Relaxed structures: P-4m2 InGaSb2(100) [zincblende (110)] on P63/mmc MoSe2(0001)

4 cells of InGaSb2(100) on 12 of MoSe2(0001), with [001] along [11-20]; the film is strained by +3.6% and −3.3% in the plane and −0.6% along its normal. The learned potential PET-MAD placed the film on the substrate, for up to three pairs of terminations. DFT then relaxed up to 6 Å on each side of the interface, with the rest of the substrate held and the rest of the film rigid, and the same atoms of each slab alone.

The strained slab of P-4m2 InGaSb2(100) [zincblende (110)] alone (20 Ga, 20 In and 40 Sb atoms), relaxed in r2SCAN+rVV10:
80
Lattice="-6.6199 0 0 0 -17.1991 0 0 0 33.6" pbc="T T F"
Sb -2.872 -13.751 6.618
Sb -2.871 -9.452 6.616
Sb -2.871 -5.153 6.617
Sb -2.871 -0.853 6.619
In -4.416 -15.901 7.394
In -4.417 -11.601 7.393
In -4.417 -7.302 7.394
In -4.416 -3.002 7.394
Sb -0.043 -15.896 9.03
Ga -1.606 -13.745 8.969
Sb -0.043 -11.596 9.028
Ga -1.606 -9.445 8.967
Sb -0.043 -7.296 9.029
Ga -1.606 -5.146 8.968
Sb -0.043 -2.998 9.03
Ga -1.605 -0.846 8.969
In -4.887 -15.899 11.241
Sb -3.075 -13.749 11.23
In -4.888 -11.599 11.24
Sb -3.075 -9.449 11.23
In -4.888 -7.3 11.24
Sb -3.075 -5.15 11.231
In -4.887 -3 11.241
Sb -3.074 -0.85 11.231
Sb -0.014 -15.908 13.441
Ga -1.574 -13.756 13.442
Sb -0.014 -11.608 13.441
Ga -1.574 -9.457 13.442
Sb -0.014 -7.308 13.441
Ga -1.574 -5.157 13.442
Sb -0.014 -3.008 13.441
Ga -1.574 -0.857 13.442
In -4.892 -15.909 15.65
In -4.892 -11.609 15.65
In -4.892 -7.309 15.65
In -4.892 -3.01 15.65
Sb -3.093 -13.757 15.65
Sb -3.093 -9.458 15.65
Sb -3.093 -5.158 15.65
Sb -3.093 -0.858 15.65
Sb -0.014 -15.908 17.858
Ga -1.574 -13.756 17.859
Sb -0.014 -11.608 17.858
Ga -1.574 -9.457 17.859
Sb -0.014 -7.308 17.858
Ga -1.574 -5.157 17.859
Sb -0.014 -3.008 17.858
Ga -1.574 -0.857 17.859
In -4.892 -15.909 20.067
Sb -3.093 -13.757 20.067
In -4.892 -11.609 20.067
Sb -3.093 -9.458 20.067
In -4.892 -7.309 20.067
Sb -3.093 -5.158 20.067
In -4.892 -3.01 20.067
Sb -3.093 -0.858 20.067
Sb -0.014 -15.908 22.276
Ga -1.574 -13.756 22.276
Sb -0.014 -11.608 22.276
Ga -1.574 -9.457 22.276
Sb -0.014 -7.308 22.276
Ga -1.574 -5.157 22.276
Sb -0.014 -3.008 22.276
Ga -1.574 -0.857 22.276
Sb -3.157 -13.754 24.424
Sb -3.157 -9.454 24.424
Sb -3.157 -5.154 24.424
Sb -3.157 -0.854 24.424
In -4.972 -15.904 24.592
In -4.972 -11.604 24.592
In -4.972 -7.304 24.592
In -4.972 -3.004 24.592
Ga -1.136 -13.757 26.1
Ga -1.136 -9.457 26.1
Ga -1.136 -5.158 26.1
Ga -1.136 -0.858 26.1
Sb -6.527 -15.907 26.984
Sb -6.527 -11.607 26.984
Sb -6.527 -7.307 26.984
Sb -6.527 -3.007 26.984

The interface (20 Ga, 20 In, 48 Mo, 40 Sb and 96 Se atoms), relaxed in r2SCAN+rVV10:
224
Lattice="-6.6199 0 0 0 -17.1991 0 0 0 60.48" pbc="T T F"
Se -4.96 -16.244 6.863
Se -1.65 -16.244 6.863
Se -6.615 -13.377 6.863
Se -3.305 -13.377 6.863
Se -4.96 -10.511 6.863
Se -1.65 -10.511 6.863
Se -6.615 -7.644 6.863
Se -3.305 -7.644 6.863
Se -4.96 -4.778 6.863
Se -1.65 -4.778 6.863
Se -6.615 -1.911 6.863
Se -3.305 -1.911 6.863
Mo -6.617 -15.289 8.518
Mo -3.307 -15.289 8.518
Mo -4.962 -12.422 8.518
Mo -1.652 -12.422 8.518
Mo -6.617 -9.556 8.518
Mo -3.307 -9.556 8.518
Mo -4.962 -6.689 8.518
Mo -1.652 -6.689 8.518
Mo -6.617 -3.823 8.518
Mo -3.307 -3.823 8.518
Mo -4.962 -0.956 8.518
Mo -1.652 -0.956 8.518
Se -4.962 -16.245 10.167
Se -1.653 -16.245 10.167
Se -6.617 -13.379 10.167
Se -3.307 -13.379 10.167
Se -4.962 -10.512 10.167
Se -1.653 -10.512 10.167
Se -6.617 -7.646 10.167
Se -3.307 -7.646 10.167
Se -4.962 -4.779 10.167
Se -1.653 -4.779 10.167
Se -6.617 -1.913 10.167
Se -3.307 -1.913 10.167
Se -3.31 -15.288 13.451
Se 0 -15.288 13.451
Se -4.965 -12.422 13.451
Se -1.655 -12.422 13.451
Se -3.31 -9.555 13.451
Se 0 -9.555 13.451
Se -4.965 -6.689 13.451
Se -1.655 -6.689 13.451
Se -3.31 -3.822 13.451
Se 0 -3.822 13.451
Se -4.965 -0.956 13.451
Se -1.655 -0.956 13.451
Mo -4.965 -16.244 15.111
Mo -1.655 -16.244 15.111
Mo -3.31 -13.377 15.111
Mo 0 -13.377 15.111
Mo -4.965 -10.511 15.111
Mo -1.655 -10.511 15.111
Mo -3.31 -7.644 15.111
Mo 0 -7.644 15.111
Mo -4.965 -4.777 15.111
Mo -1.655 -4.777 15.111
Mo -3.31 -1.911 15.111
Mo 0 -1.911 15.111
Se -3.31 -15.288 16.77
Se 0 -15.288 16.77
Se -4.965 -12.422 16.77
Se -1.655 -12.422 16.77
Se -3.31 -9.555 16.77
Se 0 -9.555 16.77
Se -4.965 -6.689 16.77
Se -1.655 -6.689 16.77
Se -3.31 -3.822 16.77
Se 0 -3.822 16.77
Se -4.965 -0.956 16.77
Se -1.655 -0.956 16.77
Se -4.965 -16.244 20.014
Se -1.655 -16.244 20.014
Se -3.31 -13.377 20.014
Se 0 -13.377 20.014
Se -4.965 -10.511 20.014
Se -1.655 -10.511 20.014
Se -3.31 -7.644 20.014
Se 0 -7.644 20.014
Se -4.965 -4.777 20.014
Se -1.655 -4.777 20.014
Se -3.31 -1.911 20.014
Se 0 -1.911 20.014
Mo -3.31 -15.288 21.674
Mo 0 -15.288 21.674
Mo -4.965 -12.422 21.674
Mo -1.655 -12.422 21.674
Mo -3.31 -9.555 21.674
Mo 0 -9.555 21.674
Mo -4.965 -6.689 21.674
Mo -1.655 -6.689 21.674
Mo -3.31 -3.822 21.674
Mo 0 -3.822 21.674
Mo -4.965 -0.956 21.674
Mo -1.655 -0.956 21.674
Se -4.965 -16.244 23.333
Se -1.655 -16.244 23.333
Se -3.31 -13.377 23.333
Se 0 -13.377 23.333
Se -4.965 -10.511 23.333
Se -1.655 -10.511 23.333
Se -3.31 -7.644 23.333
Se 0 -7.644 23.333
Se -4.965 -4.777 23.333
Se -1.655 -4.777 23.333
Se -3.31 -1.911 23.333
Se 0 -1.911 23.333
Se -6.616 -15.304 26.584
Se -3.304 -15.296 26.587
Se -4.955 -12.425 26.572
Se -1.643 -12.425 26.567
Se -6.615 -9.555 26.58
Se -3.305 -9.556 26.584
Se -4.962 -6.704 26.585
Se -1.653 -6.697 26.586
Se -3.313 -3.824 26.569
Se -0.004 -3.825 26.571
Se -4.963 -0.956 26.584
Se -1.652 -0.956 26.585
Mo -4.962 -16.249 28.247
Mo -6.61 -13.388 28.224
Mo -3.297 -13.373 28.229
Mo -4.963 -10.518 28.233
Mo -1.646 -10.517 28.234
Mo -6.617 -7.651 28.246
Mo -4.971 -4.785 28.224
Mo -1.657 -4.778 28.23
Mo -6.617 -1.921 28.236
Mo -3.309 -1.914 28.235
Mo -1.651 -16.248 28.251
Mo -3.305 -7.648 28.251
Se -6.615 -15.288 29.908
Se -3.308 -15.275 29.893
Se -4.96 -12.429 29.889
Se -1.632 -12.429 29.874
Se -6.614 -9.565 29.904
Se -3.308 -9.573 29.89
Se -4.964 -6.688 29.905
Se -1.649 -6.681 29.899
Se -3.323 -3.83 29.863
Se 0 -3.83 29.895
Se -4.964 -0.966 29.903
Se -1.649 -0.97 29.898
Sb -2.819 -16.667 33.24
Sb -2.825 -8.076 33.241
Sb -2.876 -12.364 33.258
Sb -2.752 -3.767 33.286
Ga -4.088 -14.532 34.118
Ga -4.096 -10.205 34.126
Ga -4.033 -5.911 34.112
Ga -4.037 -1.627 34.114
In -1.256 -16.682 35.623
In -1.269 -12.37 35.612
In -1.255 -8.053 35.62
In -1.227 -3.769 35.68
Sb -6.09 -14.522 35.827
Sb -6.095 -10.216 35.834
Sb -6.05 -5.92 35.818
Sb -6.051 -1.616 35.821
Sb -2.926 -16.668 37.929
Sb -2.93 -12.372 37.926
Sb -2.925 -8.073 37.927
Sb -2.934 -3.772 37.947
Ga -4.503 -14.519 37.996
Ga -4.5 -10.223 37.998
Ga -4.496 -5.929 38.002
Ga -4.495 -1.614 38.003
In -1.211 -16.673 40.176
Sb -6.032 -14.521 40.176
In -1.211 -12.373 40.176
Sb -6.032 -10.221 40.176
In -1.211 -8.073 40.176
Sb -6.032 -5.921 40.176
In -1.211 -3.773 40.176
Sb -6.032 -1.622 40.176
Sb -2.953 -16.671 42.384
Ga -4.514 -14.52 42.384
Sb -2.953 -12.371 42.384
Ga -4.514 -10.22 42.384
Sb -2.953 -8.072 42.384
Ga -4.514 -5.921 42.384
Sb -2.953 -3.772 42.384
Ga -4.514 -1.621 42.384
In -1.211 -16.673 44.593
Sb -6.032 -14.521 44.593
In -1.211 -12.373 44.593
Sb -6.032 -10.221 44.593
In -1.211 -8.073 44.593
Sb -6.032 -5.921 44.593
In -1.211 -3.773 44.593
Sb -6.032 -1.622 44.593
Sb -2.953 -16.671 46.801
Ga -4.514 -14.52 46.802
Sb -2.953 -12.371 46.801
Ga -4.514 -10.22 46.802
Sb -2.953 -8.072 46.801
Ga -4.514 -5.921 46.802
Sb -2.953 -3.772 46.801
Ga -4.514 -1.621 46.802
In -1.211 -16.673 49.01
Sb -6.032 -14.521 49.01
In -1.211 -12.373 49.01
Sb -6.032 -10.221 49.01
In -1.211 -8.073 49.01
Sb -6.032 -5.921 49.01
In -1.211 -3.773 49.01
Sb -6.032 -1.622 49.01
Sb -2.999 -16.666 51.214
Sb -2.999 -12.367 51.214
Sb -2.999 -8.067 51.214
Sb -2.999 -3.767 51.214
Ga -4.564 -14.515 51.272
Ga -4.564 -10.215 51.272
Ga -4.564 -5.915 51.272
Ga -4.564 -1.616 51.272
In -0.754 -16.671 52.852
In -0.754 -12.371 52.852
In -0.754 -8.072 52.852
In -0.754 -3.772 52.852
Sb -5.828 -14.521 53.625
Sb -5.828 -10.222 53.625
Sb -5.828 -5.922 53.625
Sb -5.828 -1.622 53.625

The strained slab of P-4m2 InGaSb2(100) [zincblende (110)] alone (20 Ga, 20 In and 40 Sb atoms), relaxed in r2SCAN+rVV10:
80
Lattice="-6.6199 0 0 0 -17.1991 0 0 0 33.6" pbc="T T F"
Sb -2.817 -16.677 6.609
Sb -2.817 -12.378 6.609
Sb -2.818 -8.078 6.611
Sb -2.817 -3.777 6.61
Ga -4.048 -14.527 7.498
Ga -4.048 -10.229 7.498
Ga -4.048 -5.927 7.498
Ga -4.048 -1.627 7.498
In -1.245 -16.674 8.987
In -1.245 -12.375 8.987
In -1.244 -8.075 8.988
In -1.245 -3.775 8.988
Sb -6.064 -14.525 9.198
Sb -6.064 -10.226 9.198
Sb -6.064 -5.925 9.198
Sb -6.064 -1.625 9.198
Sb -2.921 -16.676 11.293
Sb -2.92 -12.376 11.293
Sb -2.92 -8.077 11.293
Sb -2.921 -3.777 11.293
Ga -4.491 -14.526 11.371
Ga -4.492 -10.226 11.371
Ga -4.491 -5.927 11.371
Ga -4.491 -1.627 11.371
In -1.208 -16.68 13.543
Sb -6.029 -14.528 13.543
In -1.208 -12.38 13.543
Sb -6.029 -10.229 13.543
In -1.208 -8.081 13.543
Sb -6.029 -5.929 13.543
In -1.208 -3.781 13.543
Sb -6.029 -1.629 13.543
Sb -2.95 -16.679 15.751
Ga -4.511 -14.528 15.751
Sb -2.95 -12.379 15.751
Ga -4.511 -10.228 15.751
Sb -2.95 -8.079 15.751
Ga -4.511 -5.928 15.751
Sb -2.95 -3.78 15.751
Ga -4.511 -1.628 15.751
In -1.208 -16.68 17.96
Sb -6.029 -14.528 17.96
In -1.208 -12.38 17.96
Sb -6.029 -10.229 17.96
In -1.208 -8.081 17.96
Sb -6.029 -5.929 17.96
In -1.208 -3.781 17.96
Sb -6.029 -1.629 17.96
Sb -2.95 -16.679 20.168
Ga -4.511 -14.528 20.169
Sb -2.95 -12.379 20.168
Ga -4.511 -10.228 20.169
Sb -2.95 -8.079 20.168
Ga -4.511 -5.928 20.169
Sb -2.95 -3.78 20.168
Ga -4.511 -1.628 20.169
In -1.208 -16.68 22.377
Sb -6.029 -14.528 22.377
In -1.208 -12.38 22.377
Sb -6.029 -10.229 22.377
In -1.208 -8.081 22.377
Sb -6.029 -5.929 22.377
In -1.208 -3.781 22.377
Sb -6.029 -1.629 22.377
Sb -2.996 -16.674 24.581
Ga -4.561 -14.522 24.639
Sb -2.996 -12.374 24.581
Ga -4.561 -10.223 24.639
Sb -2.996 -8.074 24.581
Ga -4.561 -5.923 24.639
Sb -2.996 -3.774 24.581
Ga -4.561 -1.623 24.639
In -0.751 -16.679 26.219
In -0.751 -12.379 26.219
In -0.751 -8.079 26.219
In -0.751 -3.78 26.219
Sb -5.825 -14.529 26.992
Sb -5.825 -10.229 26.992
Sb -5.825 -5.929 26.992
Sb -5.825 -1.63 26.992
